Relaxed surfaces of CsAlS3 (P21/c)

Miller indices refer to the conventional cell with roughly a = 7.5 Å, b = 12.4 Å, c = 6.4 Å, beta = 107.9°. A slab's termination, or an adsorbate's site, needn't be the most stable one. Unless it was free, the lattice is the bulk crystal's, which may come from another functional.

A (22-1) slab (16 Al, 16 Cs and 48 S atoms), relaxed in r2SCAN+rVV10 with the first 20 atoms held:
80
Lattice="12.5018 0 0 2.2368 14.3875 0 0 0 28.4326" pbc="T T F"
Al 5.119 7.905 13.533
Al 2.579 0.677 13.593
S 5.668 1.316 13.859
S 6.366 4.979 13.948
S 7.23 8.551 13.868
Cs 14.134 12.215 13.881
S 0.469 1.292 13.981
Cs 0.934 4.935 14.033
S 2.03 8.457 13.95
S 8.702 12.164 13.963
Cs 9.331 2.328 14.4
S 3.899 2.284 14.485
S 9.796 5.971 14.451
S 3.8 9.486 14.47
S 10.471 13.193 14.482
S 4.597 5.947 14.574
Cs 10.869 9.435 14.551
S 5.272 13.1 14.565
Al 7.686 6.586 14.84
Al 7.382 13.745 14.899
S 5.634 2.895 8.102
S 8.03 11.579 8.204
S 9.63 2.556 8.305
S 6.372 4.934 8.265
Cs 11.704 5.67 8.332
S 11.578 9.739 8.259
S 7.524 9.482 8.394
Cs 13.377 13.004 8.547
Al 7.631 3.244 8.991
Al 9.55 10.166 9.012
Al 12.395 9.682 10.37
Al 9.868 2.461 10.537
S 2.037 10.25 10.603
S 0.524 3.055 10.681
S 1.209 6.698 10.914
S 3.598 13.894 10.892
Cs 9.048 14.012 10.937
Cs 8.158 6.71 10.996
S 7.821 3.087 11.214
Cs 4.273 4.086 11.178
S 9.491 10.137 11.256
Cs 5.847 11.133 11.278
S 3.135 0.542 11.382
S 10.439 0.472 11.402
S 11.283 4.005 11.403
S 4.655 7.746 11.358
S 11.894 7.686 11.362
S 11.258 11.265 11.528
Al 2.537 8.354 11.693
Al 12.547 1.126 11.776
Al 10.219 6.137 16.657
Al 9.965 13.296 16.739
S 13.745 10.385 16.905
S 11.484 3.258 17.029
S 12.328 6.791 17.031
S 7.13 6.721 17.05
S 7.846 13.904 17.075
S 13.109 13.965 17.071
S 2.444 4.176 17.219
Cs 6.655 10.517 17.154
S 3.011 11.513 17.177
Cs 5.992 3.176 17.254
Cs 2.107 0.553 17.437
S 9.056 0.565 17.519
Cs 3.454 7.639 17.496
S 8.904 7.757 17.541
S 9.741 4.208 17.752
S 10.465 11.401 17.83
Al 12.899 4.802 17.896
Al 12.609 11.969 18.062
Al 2.634 4.019 19.442
Al 2.952 11.485 19.42
Cs 11.627 8.647 19.886
S 4.978 12.169 20.039
Cs 11.063 1.593 20.1
S 13.137 4.707 20.127
S 3.893 2.329 20.167
S 4.472 10.071 20.229
S 13.425 11.912 20.173
S 4.631 4.368 20.331

A (011) slab (8 Al, 8 Cs and 24 S atoms), relaxed in r2SCAN+rVV10 with the first 16 atoms held:
40
Lattice="7.5004 0 0 1.886 13.8328 0 0 0 26.6359" pbc="T T F"
Cs 6.096 0.286 11.32
S 5.315 5.755 11.687
S 4.384 13.773 12.052
Cs 7.039 9.077 12.216
S 7.922 3.196 12.619
Al 3.023 10.923 12.608
S 3.441 8.725 12.946
S 4.97 12.014 13.063
S 4.372 2.784 13.573
S 5.902 6.074 13.69
Al 6.32 3.876 14.027
S 8.921 11.602 14.017
Cs 2.304 5.721 14.419
S 4.959 1.025 14.583
S 4.027 9.043 14.949
Cs 1.361 0.679 15.316
S 5.708 5.105 8.342
Cs 2.95 8.525 8.327
S 5.181 13.233 8.426
S 1.45 0.554 8.572
S 6.396 8.807 8.779
S 6.589 3.389 9.211
Al 6.802 6.826 9.299
Cs 3.143 3.174 10.004
Al 3.809 12.834 10.092
S 1.115 6.148 10.404
S 2.41 11.169 10.478
Al 7.172 4.546 11.047
Al 2.171 10.253 15.589
S 6.932 3.629 16.158
S 8.228 8.65 16.232
Al 5.534 1.965 16.544
Cs 6.2 11.625 16.632
Al 2.541 7.972 17.337
S 2.754 11.409 17.425
S 2.947 5.991 17.857
S 6.007 0.412 18.063
S 4.162 1.566 18.209
Cs 6.392 6.273 18.309
S 3.634 9.693 18.293
